Relaxed point defects in Mg2N4Ti2CHf (R3m)

Each is one defect in a periodic cell, named by the atoms that it adds and removes. Nearby atoms may have rearranged, and its site needn't be the most stable one. Unless it was free, the lattice is the bulk crystal's, which may come from another functional.

Cu in place of one Mg atom (C9CuHf9Mg17N36Ti18), relaxed in r2SCAN:
90
Lattice="4.6293 8.0181 0 -9.2585 0 0 -15.4309 -7.1272 12.6302" pbc="T T T"
Cu -9.249 -0.001 0.254
N -4.629 0.891 1.345
N -6.164 3.571 1.345
N -3.076 3.559 1.344
N 0.003 3.558 1.335
N -1.546 6.244 1.335
N 1.554 6.24 1.335
N -7.679 0.92 1.362
N -1.574 0.905 1.361
N -4.619 6.198 1.362
Ti -10.795 -0.884 2.419
Ti -7.715 -0.892 2.42
Ti -4.633 -0.885 2.433
Ti -9.247 1.778 2.421
Ti -6.167 1.788 2.437
Ti -3.083 1.78 2.437
Ti -1.537 4.443 2.433
Ti -7.703 4.461 2.436
Ti -4.622 4.454 2.438
C -12.343 0.003 3.722
C -9.254 0.002 3.706
C -6.162 0 3.721
C -10.798 2.679 3.722
C -7.708 2.676 3.721
C -4.624 2.674 3.725
C -9.253 5.346 3.712
C -6.173 5.344 3.721
C -3.081 5.343 3.721
Hf -12.342 -1.779 5.106
Hf -9.257 -1.781 5.11
Hf -6.169 -1.78 5.102
Hf -10.797 0.892 5.112
Hf -7.709 0.89 5.108
Hf -4.623 0.893 5.112
Hf -9.252 3.561 5.108
Hf -6.17 3.566 5.116
Hf -3.079 3.567 5.111
N -15.422 -3.562 6.339
N -12.344 -3.565 6.34
N -9.257 -3.557 6.337
N -13.885 -0.889 6.339
N -10.801 -0.887 6.339
N -7.713 -0.892 6.332
N -12.334 1.786 6.344
N -9.251 1.776 6.341
N -6.165 1.783 6.336
Mg -16.982 -2.65 7.687
Mg -13.899 -2.692 7.686
Mg -10.842 -2.661 7.704
Mg -15.395 -0.002 7.687
Mg -12.336 0.005 7.708
Mg -9.251 -0.001 7.709
Mg -7.705 2.637 7.702
Mg -13.863 2.706 7.704
Mg -10.797 2.672 7.709
N -13.845 -4.495 9.018
N -10.808 -4.452 9.037
N -16.953 -4.399 9.003
N -15.432 -1.783 9.016
N -12.405 -1.788 9
N -9.315 -1.801 9.015
N -7.65 0.842 9.001
N -10.783 0.891 9.045
N -13.868 0.957 9.016
Ti -12.41 -3.674 10.137
Ti -15.608 -3.556 10.133
Ti -18.579 -3.442 10.138
Ti -13.794 -1.051 10.135
Ti -16.867 -0.747 10.136
Ti -15.356 1.78 10.135
Ti -10.71 -0.834 10.225
Ti -12.411 1.694 10.221
Ti -9.384 1.839 10.227
N -12.375 -0.012 11.249
N -18.517 -5.414 11.298
N -21.631 -5.305 11.297
N -15.421 -5.309 11.26
N -16.962 -2.715 11.295
N -19.993 -2.648 11.3
N -13.845 -2.639 11.298
N -18.502 -0.006 11.257
N -15.486 0.017 11.3
Mg -21.626 -7.099 12.609
Mg -20.05 -4.453 12.609
Mg -16.975 -4.486 12.61
Mg -13.896 -4.428 12.618
Mg -21.566 -1.773 12.609
Mg -18.484 -1.775 12.618
Mg -15.427 -1.781 12.605
Mg -13.899 0.862 12.617

Cu in place of one Hf atom (C9CuHf8Mg18N36Ti18, net moment 1.7 μB), relaxed in r2SCAN:
90
Lattice="4.6293 8.0181 0 -9.2585 0 0 -15.4309 -7.1272 12.6302" pbc="T T T"
N -7.719 0.896 1.337
N -4.626 0.895 1.336
N -1.543 0.891 1.344
N -6.172 3.564 1.349
N -3.088 3.558 1.336
N 0.002 3.558 1.336
N -4.635 6.237 1.337
N -1.543 6.236 1.341
N 1.549 6.237 1.336
Ti -10.802 -0.898 2.443
Ti -7.708 -0.895 2.438
Ti -4.637 -0.895 2.438
Ti -9.252 1.786 2.443
Ti -3.093 1.786 2.442
Ti -1.543 4.463 2.438
Ti -6.172 1.781 2.45
Ti -7.717 4.455 2.452
Ti -4.629 4.455 2.45
C -12.355 -0.006 3.727
C -9.248 -0.006 3.727
C -6.172 -0.016 3.703
C -10.802 2.685 3.727
C -7.714 2.674 3.718
C -4.631 2.673 3.718
C -6.172 5.344 3.718
C -9.272 5.353 3.703
C -3.072 5.354 3.703
Cu -6.172 -1.782 4.97
Hf -12.395 -1.774 5.138
Hf -9.208 -1.774 5.137
Hf -7.697 0.843 5.137
Hf -4.648 0.843 5.137
Hf -10.802 0.891 5.117
Hf -9.29 3.604 5.138
Hf -6.172 3.564 5.105
Hf -3.054 3.604 5.137
N -12.348 -3.562 6.345
N -9.256 -3.562 6.345
N -10.802 -0.894 6.34
N -12.348 1.784 6.341
N -9.256 1.784 6.34
N -6.172 1.779 6.345
N -15.431 -3.588 6.379
N -13.866 -0.879 6.379
N -7.737 -0.878 6.379
Mg -13.926 -2.651 7.657
Mg -10.802 -2.67 7.689
Mg -16.936 -2.65 7.657
Mg -15.431 -0.045 7.657
Mg -12.34 0.004 7.703
Mg -9.263 0.003 7.703
Mg -13.885 2.671 7.689
Mg -10.802 2.666 7.703
Mg -7.718 2.672 7.689
N -16.975 -4.452 9.036
N -13.888 -4.455 9.037
N -10.801 -4.455 9.026
N -15.43 -1.782 9.037
N -12.345 -1.782 9.037
N -9.259 -1.783 9.036
N -13.89 0.89 9.036
N -10.8 0.89 9.03
N -7.715 0.892 9.036
Ti -18.51 -3.56 10.141
Ti -12.35 -3.561 10.146
Ti -15.43 1.774 10.141
Ti -15.431 -3.562 10.154
Ti -16.973 -0.891 10.16
Ti -13.889 -0.891 10.154
Ti -10.802 -0.894 10.162
Ti -12.349 1.784 10.169
Ti -9.256 1.784 10.162
N -21.605 -5.345 11.285
N -18.513 -5.348 11.281
N -15.432 -5.347 11.284
N -20.061 -2.671 11.285
N -16.973 -2.671 11.284
N -13.888 -2.672 11.285
N -18.516 0 11.288
N -15.432 -0.002 11.284
N -12.344 0.002 11.284
Mg -21.602 -7.12 12.619
Mg -20.057 -4.456 12.611
Mg -16.975 -4.456 12.623
Mg -13.889 -4.455 12.619
Mg -18.522 -1.786 12.619
Mg -15.426 -1.785 12.62
Mg -12.345 -1.78 12.619
Mg -13.887 0.893 12.623
Mg -10.803 0.892 12.625

Cu in place of one Ti atom (C9CuHf9Mg18N36Ti17, net moment 1.5 μB), relaxed in r2SCAN:
90
Lattice="4.6293 8.0181 0 -9.2585 0 0 -15.4309 -7.1272 12.6302" pbc="T T T"
Mg -9.261 0.002 0.04
Mg -6.22 -0.011 0.037
Mg -3.097 5.399 0.038
N -4.632 0.888 1.341
N -1.538 0.891 1.338
N -7.718 0.974 1.318
N -6.174 3.567 1.34
N -3.082 3.573 1.341
N 0.009 3.576 1.34
N -4.701 6.2 1.318
N -1.492 6.21 1.32
N 1.539 6.227 1.34
Ti -10.773 -0.907 2.418
Ti -4.658 -0.894 2.418
Ti -9.228 1.766 2.419
Ti -6.188 1.774 2.418
Ti -7.726 4.461 2.421
Ti -4.629 4.478 2.418
Ti -1.554 4.485 2.418
Ti -3.075 1.778 2.452
Cu -7.715 -0.889 2.611
C -12.344 0.012 3.726
C -9.282 0.018 3.73
C -6.142 0.019 3.732
C -10.809 2.671 3.726
C -7.716 2.67 3.72
C -4.626 2.674 3.726
C -3.084 5.314 3.732
C -9.261 5.35 3.719
C -6.167 5.353 3.72
Hf -12.345 -1.777 5.101
Hf -9.259 -1.782 5.107
Hf -6.171 -1.78 5.106
Hf -10.796 0.891 5.107
Hf -7.713 0.894 5.107
Hf -4.628 0.894 5.107
Hf -9.261 3.565 5.101
Hf -6.173 3.566 5.102
Hf -3.086 3.565 5.108
N -15.429 -3.563 6.346
N -12.35 -3.557 6.34
N -9.264 -3.561 6.347
N -13.884 -0.888 6.346
N -10.799 -0.892 6.347
N -7.711 -0.89 6.333
N -12.341 1.782 6.341
N -9.253 1.785 6.347
N -6.174 1.79 6.347
Mg -16.967 -2.697 7.688
Mg -13.885 -2.669 7.685
Mg -10.812 -2.658 7.691
Mg -15.406 0.006 7.687
Mg -12.332 0.015 7.693
Mg -9.228 -0.014 7.692
Mg -13.922 2.692 7.704
Mg -10.804 2.665 7.694
Mg -7.731 2.678 7.691
N -16.999 -4.48 9.025
N -13.919 -4.446 9.019
N -10.849 -4.426 9.016
N -15.446 -1.777 9.016
N -9.239 -1.803 9.03
N -12.359 -1.742 9.018
N -13.876 0.917 9.03
N -10.732 0.857 9.02
N -7.682 0.887 9.029
Ti -16.852 -0.961 10.131
Ti -13.754 -0.94 10.148
Ti -15.296 -3.618 10.154
Ti -12.214 -3.646 10.163
Ti -18.475 -3.451 10.173
Ti -10.785 -0.81 10.174
Ti -15.51 1.688 10.17
Ti -9.334 1.721 10.176
Ti -12.488 1.885 10.159
N -18.467 -5.364 11.309
N -21.565 -5.332 11.283
N -15.404 -5.315 11.278
N -20.048 -2.702 11.281
N -13.909 -2.663 11.286
N -17.01 -2.633 11.289
N -18.592 0.047 11.308
N -15.479 0.019 11.29
N -12.358 -0.043 11.282
Mg -20.025 -4.47 12.629
Mg -16.959 -4.437 12.629
Mg -13.868 -4.438 12.616
Mg -15.43 -1.776 12.611
Mg -12.35 -1.807 12.615
Mg -13.892 0.878 12.628

Cu in place of one C atom (C8CuHf9Mg18N36Ti18), relaxed in r2SCAN:
90
Lattice="4.6293 8.0181 0 -9.2585 0 0 -15.4309 -7.1272 12.6302" pbc="T T T"
Mg -4.629 2.678 0.016
Mg -4.622 8 0.028
N -7.737 0.881 1.343
N -4.632 0.904 1.32
N -1.52 0.879 1.343
N -6.173 3.573 1.32
N -3.084 3.563 1.321
N 0.001 3.584 1.288
N -1.528 6.231 1.287
N 1.525 6.238 1.287
N -4.628 6.263 1.344
Ti -10.989 -0.988 2.304
Ti -7.53 -0.995 2.305
Ti -9.255 1.996 2.307
Ti -4.63 -0.859 2.495
Ti -6.17 1.787 2.46
Ti -3.088 1.79 2.459
Ti -7.691 4.447 2.495
Ti -1.564 4.443 2.495
Ti -4.631 4.463 2.461
Cu -9.258 0.001 3.534
C -12.333 0.002 3.718
C -6.182 0.001 3.718
C -10.793 2.671 3.719
C -7.722 2.67 3.718
C -4.629 2.678 3.722
C -9.257 5.35 3.725
C -6.169 5.361 3.719
C -3.088 5.361 3.719
Hf -12.347 -1.778 5.097
Hf -6.166 -1.781 5.096
Hf -4.628 0.889 5.076
Hf -9.256 3.571 5.097
Hf -6.177 3.572 5.078
Hf -3.079 3.574 5.077
Hf -10.871 0.939 5.25
Hf -7.642 0.934 5.249
Hf -9.258 -1.856 5.252
N -15.433 -3.562 6.361
N -12.338 -3.563 6.361
N -9.26 -3.563 6.371
N -13.885 -0.884 6.359
N -10.791 -0.875 6.378
N -7.723 -0.882 6.377
N -12.352 1.795 6.371
N -9.255 1.774 6.377
N -6.162 1.789 6.369
Mg -16.957 -2.663 7.718
Mg -13.874 -2.688 7.678
Mg -10.829 -2.672 7.718
Mg -15.391 -0.042 7.715
Mg -12.362 -0.008 7.718
Mg -9.265 0.025 7.731
Mg -13.884 2.676 7.702
Mg -10.808 2.727 7.721
Mg -7.706 2.686 7.714
N -13.858 -4.481 9.031
N -16.995 -4.415 9.024
N -10.802 -4.439 9.025
N -15.406 -1.818 9.029
N -12.351 -1.765 9.028
N -9.276 -1.738 9.031
N -13.89 0.898 9.023
N -10.815 0.943 9.033
N -7.673 0.86 9.029
Ti -15.384 1.672 10.137
Ti -18.469 -3.673 10.156
Ti -12.288 -3.667 10.16
Ti -15.475 -3.446 10.165
Ti -13.795 -0.976 10.157
Ti -10.729 -0.985 10.177
Ti -17.024 -0.799 10.164
Ti -12.287 1.694 10.175
Ti -9.334 1.878 10.168
N -15.418 -5.386 11.29
N -21.628 -5.304 11.289
N -18.517 -5.331 11.285
N -20.064 -2.664 11.288
N -16.953 -2.704 11.289
N -13.91 -2.638 11.288
N -18.505 -0.039 11.287
N -15.461 0.047 11.289
N -12.361 0.006 11.286
Mg -21.595 -7.074 12.6
Mg -18.546 -7.092 12.601
Mg -16.995 -4.466 12.604
Mg -13.865 -4.426 12.606
Mg -21.592 -1.811 12.606
Mg -18.512 -1.836 12.604
Mg -15.438 -1.756 12.612

Cu in place of one N atom (C9CuHf9Mg18N35Ti18), relaxed in r2SCAN:
90
Lattice="4.6293 8.0181 0 -9.2585 0 0 -15.4309 -7.1272 12.6302" pbc="T T T"
Mg -3.105 0.007 0.005
Mg -4.642 2.67 0.012
Mg -1.532 2.663 0.003
Mg 1.537 2.697 0.01
Mg -6.156 5.356 0.009
Mg -4.616 8.002 0.008
Cu -1.543 6.264 1.079
N -7.732 0.888 1.331
N -4.621 0.894 1.332
N -1.541 0.892 1.326
N -3.07 3.548 1.331
N -6.171 3.572 1.336
N -0.005 3.556 1.33
N -4.631 6.249 1.334
N 1.548 6.262 1.332
Ti -10.803 -0.89 2.44
Ti -9.248 1.788 2.441
Ti -3.091 1.793 2.443
Ti -4.477 -0.803 2.549
Ti -6.169 1.791 2.492
Ti -1.539 4.289 2.54
Ti -7.702 4.452 2.492
Ti -4.64 4.457 2.491
Ti -7.866 -0.806 2.551
C -12.333 0.008 3.739
C -9.266 0.01 3.739
C -6.171 0.007 3.716
C -10.8 2.668 3.736
C -7.711 2.678 3.733
C -4.63 2.677 3.734
C -9.254 5.349 3.714
C -6.17 5.344 3.734
C -3.088 5.349 3.715
Hf -12.342 -1.787 5.134
Hf -9.261 -1.784 5.134
Hf -6.17 -1.78 5.073
Hf -10.799 0.895 5.14
Hf -7.706 0.899 5.133
Hf -4.633 0.899 5.133
Hf -9.248 3.567 5.131
Hf -6.169 3.567 5.108
Hf -3.092 3.573 5.13
N -15.431 -3.561 6.362
N -12.344 -3.562 6.367
N -9.256 -3.554 6.365
N -13.886 -0.89 6.363
N -10.802 -0.882 6.365
N -7.713 -0.886 6.367
N -12.341 1.786 6.371
N -9.256 1.784 6.366
N -6.166 1.781 6.366
Mg -13.901 -2.69 7.674
Mg -10.806 -2.666 7.688
Mg -16.987 -2.639 7.685
Mg -15.423 -0.032 7.68
Mg -12.343 0.004 7.681
Mg -9.237 0.019 7.694
Mg -13.874 2.675 7.68
Mg -10.814 2.686 7.682
Mg -7.69 2.669 7.687
N -13.874 -4.495 9.007
N -16.981 -4.407 9.022
N -10.773 -4.45 9.015
N -15.425 -1.804 9.038
N -12.373 -1.778 9.009
N -9.288 -1.73 9.023
N -13.886 0.89 9.031
N -10.806 0.903 9.036
N -7.669 0.878 9.04
Ti -18.558 -3.698 10.129
Ti -15.563 -3.505 10.116
Ti -13.773 -0.975 10.102
Ti -10.667 -0.9 10.116
Ti -15.391 1.682 10.103
Ti -9.31 1.931 10.116
Ti -12.33 -3.581 10.187
Ti -16.962 -0.826 10.221
Ti -12.311 1.683 10.202
N -15.42 -5.367 11.275
N -21.649 -5.273 11.269
N -18.526 -5.333 11.277
N -20.083 -2.709 11.26
N -16.925 -2.689 11.301
N -13.821 -2.65 11.266
N -18.518 -0.068 11.315
N -15.485 0.044 11.315
N -12.365 0.025 11.284
Mg -21.629 -6.865 12.521
Mg -18.697 -1.939 12.53
Mg -15.214 -1.884 12.531
